Relaxed surfaces of Ti2GaAl (P4/mmm)

Miller indices refer to the conventional cell with roughly a = 4.0 Å, c = 4.0 Å. A slab's termination, or an adsorbate's site, needn't be the most stable one. Unless it was free, the lattice is the bulk crystal's, which may come from another functional.

A (100) slab (4 Al, 4 Ga and 8 Ti atoms), relaxed in r2SCAN with the first 8 atoms held:
16
Lattice="3.9507 0 0 0 4.0252 0 0 0 28.5275" pbc="T T F"
Al 1.975 0 11.301
Ti 0 2.013 11.301
Ga 0 0 13.276
Ti 1.975 2.013 13.276
Al 1.975 0 15.251
Ti 0 2.013 15.251
Ga 0 0 17.227
Ti 1.975 2.013 17.227
Al 1.975 0 7.325
Ti 0 2.013 7.372
Ga 0 0 9.29
Ti 1.975 2.013 9.333
Ti 0 2.013 19.194
Al 1.975 0 19.263
Ga 0 0 21.154
Ti 1.975 2.013 21.181

A (111) slab (7 Al, 7 Ga and 14 Ti atoms), relaxed in r2SCAN:
28
Lattice="5.5871 0 0 2.7936 4.8996 0 0 0 28.47" pbc="T T F"
Al 5.587 4.851 7.225
Ga 2.794 4.847 7.329
Ti 1.402 2.415 7.407
Ti 4.185 2.415 7.407
Al 2.794 3.303 9.635
Ga 5.587 3.299 9.63
Ti 1.4 0.847 9.658
Ti 4.187 0.847 9.658
Ga 2.794 1.707 11.942
Al 5.587 1.706 11.942
Ti 4.192 4.155 11.931
Ti 6.982 4.155 11.931
Al 2.794 0.121 14.235
Ga 5.587 0.121 14.235
Ti 4.19 2.571 14.235
Ti 6.984 2.571 14.235
Ti 1.398 0.986 16.539
Ti 4.189 0.986 16.539
Al 2.794 3.436 16.528
Ga 5.587 3.435 16.528
Ga 2.794 1.843 18.84
Al 5.587 1.839 18.835
Ti 4.193 4.295 18.812
Ti 6.981 4.295 18.812
Ga 5.587 0.295 21.141
Ti 4.195 2.727 21.063
Ti 6.979 2.727 21.063
Al 2.794 0.291 21.245

A (211) slab (7 Al, 7 Ga and 14 Ti atoms), relaxed in r2SCAN with the first 12 atoms held:
28
Lattice="5.64 0 0 -0.1053 6.8853 0 0 0 25.2158" pbc="T T F"
Ti 1.436 2.246 10.586
Al 4.256 2.246 10.586
Ga 0 4.534 11.395
Ti 2.82 4.534 11.395
Al 1.384 6.822 12.203
Ti 4.204 6.822 12.203
Ti 0.053 2.225 13.012
Ga 2.873 2.225 13.012
Ti 1.436 4.513 13.821
Al 4.256 4.513 13.821
Ga 0 6.801 14.63
Ti 2.82 6.801 14.63
Al 4.144 0.007 7.393
Ti 1.267 6.851 7.515
Ga 5.597 2.248 8.121
Ti 2.78 2.221 8.199
Al 1.385 4.527 8.902
Ti 4.199 4.55 8.928
Ti -0.069 6.809 9.801
Ga 2.755 6.828 9.798
Al 1.511 2.228 15.422
Ti 4.33 2.218 15.419
Ti 0.042 4.478 16.306
Ga 2.861 4.531 16.284
Ti 1.473 6.841 17.004
Al 4.3 6.793 17.166
Ti 3.012 2.279 17.717
Ga 0.221 2.15 17.776

A (221) slab (16 Al, 16 Ga and 32 Ti atoms), relaxed in r2SCAN:
64
Lattice="5.5871 0 0 0 17.0425 0 0 0 25.2567" pbc="T T F"
Al 2.794 16.93 7.428
Ga 0 16.889 7.502
Ti 1.393 14.683 8.15
Ti 4.195 14.683 8.15
Ti 1.403 6.074 8.177
Ti 4.185 6.074 8.177
Al 2.794 3.733 8.542
Ga 0 3.763 8.632
Al 0 12.248 8.581
Ga 2.794 12.261 8.666
Ti 1.399 1.405 9.297
Ti 4.188 1.405 9.297
Ti 1.39 9.96 9.355
Ti 4.197 9.96 9.355
Ga 0 7.618 9.943
Al 2.794 7.616 9.971
Al 0 16.115 10.073
Ga 2.794 16.115 10.056
Ti 1.401 5.223 10.648
Ti 4.186 5.223 10.648
Ti 1.395 13.738 10.7
Ti 4.192 13.738 10.7
Al 0 2.86 11.269
Ga 2.794 2.862 11.271
Ga 0 11.4 11.29
Al 2.794 11.397 11.288
Ti 1.398 0.549 12.028
Ti 4.189 0.549 12.028
Ti 1.395 9.07 11.975
Ti 4.192 9.07 11.975
Al 0 6.694 12.598
Ga 2.794 6.694 12.6
Ga 0 15.206 12.657
Al 2.794 15.206 12.659
Ti 1.395 4.309 13.229
Ti 4.192 4.309 13.229
Ti 1.399 12.83 13.282
Ti 4.188 12.83 13.282
Ga 0 1.996 13.986
Al 2.794 1.998 13.988
Al 0 10.504 13.969
Ga 2.794 10.5 13.967
Ti 1.399 8.163 14.557
Ti 4.188 8.163 14.557
Ti 1.393 16.678 14.608
Ti 4.194 16.678 14.608
Ga 0 5.786 15.201
Al 2.794 5.785 15.184
Al 0 14.284 15.286
Ga 2.794 14.282 15.313
Ti 1.404 11.941 15.902
Ti 4.183 11.941 15.902
Ti 1.395 3.453 15.959
Ti 4.192 3.453 15.959
Ga 2.794 1.095 16.625
Ga 0 9.639 16.59
Al 0 1.125 16.715
Al 2.794 9.652 16.675
Ti 1.401 7.218 17.107
Ti 4.186 7.218 17.107
Ti 1.391 15.827 17.08
Ti 4.196 15.827 17.08
Al 0 4.97 17.829
Ga 2.794 5.011 17.755
